Relaxed structures from a DFT study of these cases:
- cleavage on the (111) plane of NaCl (Fm-3m)
- the (111) surface of NaCl (Fm-3m)

They can include metastable forms, forms that only their symmetry keeps from distorting, and reference structures, such as a clean host or a free molecule. Many lattices were held, and may come from another functional. Learned potentials proposed many of the starting structures, and made any amorphous part.

A slab (5 Cl and 5 Na atoms, net moment 0.5 μB), relaxed in r2SCAN with the first 2 atoms held:
10
Lattice="3.9578 0 0 1.9789 3.4276 0 0 0 27" pbc="T T F"
Cl 1.979 1.143 12.713
Na 0 0 14.329
Cl 3.955 2.313 6.202
Na 1.98 1.171 7.614
Cl 3.949 0.011 9.468
Na 3.948 2.293 10.882
Cl 3.975 2.272 16.164
Na 2.003 1.126 17.58
Cl 2.005 3.402 19.44
Na 3.99 2.252 20.879

A slab (20 Cl and 20 Na atoms, net moment 2.1 μB), relaxed in r2SCAN with the first 8 atoms held:
40
Lattice="7.9157 0 0 3.9578 6.8552 0 0 0 27" pbc="T T F"
Cl 1.979 1.143 12.713
Cl 5.937 1.143 12.713
Cl 3.958 4.57 12.713
Cl 7.916 4.57 12.713
Na 0 0 14.329
Na 3.958 0 14.329
Na 1.979 3.428 14.329
Na 5.937 3.428 14.329
Cl 3.958 2.285 6.19
Cl 7.916 2.285 6.19
Cl 5.937 5.713 6.19
Cl 9.895 5.713 6.19
Na 1.979 1.143 7.603
Na 5.937 1.143 7.603
Na 3.958 4.57 7.603
Na 7.916 4.57 7.603
Cl 0 0 9.463
Cl 3.958 0 9.463
Cl 1.979 3.428 9.463
Cl 5.937 3.428 9.463
Na 3.958 2.285 10.881
Na 7.916 2.285 10.881
Na 5.937 5.713 10.881
Na 9.895 5.713 10.881
Cl 3.958 2.285 16.169
Cl 7.916 2.285 16.169
Cl 5.937 5.713 16.169
Cl 9.895 5.713 16.169
Na 1.979 1.143 17.585
Na 5.937 1.143 17.585
Na 3.958 4.57 17.585
Na 7.916 4.57 17.585
Cl 0 0 19.448
Cl 3.958 0 19.448
Cl 1.979 3.428 19.448
Cl 5.937 3.428 19.448
Na 3.958 2.285 20.89
Na 7.916 2.285 20.89
Na 5.937 5.713 20.89
Na 9.895 5.713 20.89

A slab (10 Cl and 10 Na atoms, net moment 1.3 μB), relaxed in r2SCAN with the first 4 atoms held:
20
Lattice="3.9578 0 0 0 6.8552 0 0 0 27" pbc="T T F"
Cl 1.979 1.143 12.713
Cl 0 4.57 12.713
Na 0 0 14.329
Na 1.979 3.428 14.329
Cl 0 2.304 6.189
Cl 1.979 5.731 6.189
Na 1.979 1.172 7.606
Na 0 4.599 7.606
Cl 0 0.02 9.46
Cl 1.979 3.448 9.46
Na 0 2.311 10.88
Na 1.979 5.739 10.88
Cl 0 2.286 16.165
Cl 1.979 5.713 16.165
Na 1.979 1.157 17.587
Na 0 4.584 17.587
Cl 0 0.004 19.442
Cl 1.979 3.431 19.442
Na 0 2.294 20.891
Na 1.979 5.722 20.891

A slab (10 Cl and 10 Na atoms), relaxed in r2SCAN with the first 6 atoms held:
20
Lattice="3.9578 0 0 0 6.8552 0 0 0 28.7" pbc="T T F"
Cl 1.98 1.144 12.714
Cl 0.001 4.571 12.714
Na 0.001 0.001 14.33
Na 1.98 3.429 14.33
Cl 0.001 2.286 15.946
Cl 1.98 5.714 15.946
Cl 1.98 5.855 6.408
Na 0.001 4.795 7.715
Na 1.98 0.982 8.017
Cl 1.98 3.374 9.351
Cl 0.001 0.019 9.608
Na 0.001 2.313 11.088
Na 1.98 5.677 11.1
Na 1.98 1.181 17.56
Na 0.001 4.544 17.572
Cl 0.001 6.838 19.052
Cl 1.98 3.483 19.309
Na 1.98 5.875 20.643
Na 0.001 2.062 20.945
Cl 1.98 1.002 22.252

A slab (20 Cl and 20 Na atoms), relaxed in r2SCAN with the first 8 atoms held:
40
Lattice="7.9157 0 0 3.9578 6.8552 0 0 0 27" pbc="T T F"
Cl 1.979 1.143 12.713
Cl 5.937 1.143 12.713
Cl 3.958 4.57 12.713
Cl 7.916 4.57 12.713
Na 0 0 14.329
Na 3.958 0 14.329
Na 1.979 3.428 14.329
Na 5.937 3.428 14.329
Cl 4.922 2.522 5.91
Cl 2.524 3.309 5.938
Cl 7.45 2.03 6.086
Cl 6.404 5.928 6.323
Na 8.029 4.286 7.468
Na 4.393 4.703 7.459
Na 1.943 1.239 7.593
Na 5.863 1.108 7.977
Cl 3.945 6.804 9.414
Cl 3.988 0.031 9.53
Cl 5.95 3.417 9.497
Cl 9.854 3.406 9.483
Na 5.962 5.719 10.93
Na 3.934 2.308 10.976
Na 7.916 2.254 10.972
Na 9.894 5.676 10.969
Cl 3.936 2.291 16.079
Cl 7.938 2.291 16.081
Cl 5.936 5.745 16.071
Cl 9.895 5.718 16.089
Na 5.938 1.151 17.54
Na 1.979 1.163 17.612
Na 3.953 4.594 17.555
Na 7.92 4.595 17.557
Cl 5.938 3.443 19.124
Cl 0.021 0.013 19.395
Cl 3.94 0.013 19.391
Cl 1.981 3.426 19.521
Na 5.94 5.573 20.824
Na 4.137 2.344 20.87
Na 7.737 2.346 20.873
Na 9.896 5.785 20.889

A slab (20 Cl and 20 Na atoms, net moment 2 μB), relaxed in r2SCAN with the first 8 atoms held:
40
Lattice="7.9157 0 0 3.9578 6.8552 0 0 0 27" pbc="T T F"
Cl 1.979 1.143 12.713
Cl 5.937 1.143 12.713
Cl 3.958 4.57 12.713
Cl 7.916 4.57 12.713
Na 0 0 14.329
Na 3.958 0 14.329
Na 1.979 3.428 14.329
Na 5.937 3.428 14.329
Cl 4.95 2.524 5.902
Cl 2.569 3.265 5.918
Cl 7.489 2.019 6.11
Cl 6.418 5.925 6.329
Na 8.02 4.274 7.494
Na 4.394 4.707 7.452
Na 1.944 1.234 7.604
Na 5.856 1.116 7.986
Cl 3.943 6.801 9.415
Cl 3.984 0.021 9.533
Cl 5.948 3.419 9.496
Cl 9.858 3.406 9.478
Na 5.95 5.714 10.94
Na 3.933 2.308 10.978
Na 7.917 2.253 10.972
Na 9.893 5.674 10.974
Cl 3.95 2.307 16.073
Cl 7.925 2.298 16.083
Cl 5.93 5.735 16.074
Cl 9.903 5.725 16.082
Na 1.977 1.171 17.575
Na 5.939 1.167 17.55
Na 3.956 4.6 17.574
Na 7.918 4.595 17.552
Cl 5.933 3.452 19.246
Cl 3.955 0.028 19.25
Cl 0.011 0.019 19.413
Cl 1.993 3.447 19.419
Na 4.038 2.269 20.838
Na 6.01 5.693 20.826
Na 7.844 2.354 20.875
Na 9.826 5.784 20.877

A slab (20 Cl and 20 Na atoms), relaxed in r2SCAN with the first 8 atoms held:
40
Lattice="7.9157 0 0 3.9578 6.8552 0 0 0 30.3" pbc="T T F"
Na 1.98 3.427 14.329
Na 5.937 3.427 14.329
Na 3.958 6.854 14.329
Na 7.916 6.854 14.329
Cl 3.958 2.284 15.945
Cl 7.916 2.284 15.945
Cl 5.937 5.712 15.945
Cl 9.895 5.712 15.945
Cl 9.899 5.706 6.35
Na 5.946 0.91 8.003
Na 3.758 4.672 8.005
Na 8.12 4.672 8.002
Cl 5.94 3.421 9.072
Cl 7.929 6.844 9.547
Cl 1.981 3.428 9.553
Cl 3.955 6.841 9.553
Na 3.92 2.256 11.083
Na 7.958 2.255 11.083
Na 5.947 5.744 11.079
Na 9.897 5.707 11.143
Cl 1.983 1.137 12.74
Cl 5.937 1.17 12.693
Cl 3.987 4.55 12.692
Cl 7.893 4.551 12.69
Na 2.006 1.159 17.567
Na 5.908 1.161 17.568
Na 3.959 4.539 17.567
Na 7.913 4.571 17.581
Cl 7.914 0.002 19.041
Cl 5.958 3.445 19.222
Cl 9.866 3.445 19.222
Cl 7.912 6.829 19.222
Na 7.911 2.143 20.73
Na 5.808 5.787 20.733
Na 10.016 5.79 20.731
Na 3.944 2.296 21.007
Cl 1.922 1.118 22.338
Cl 5.98 1.121 22.333
Cl 3.952 4.631 22.336
Na 7.905 0.003 23.648
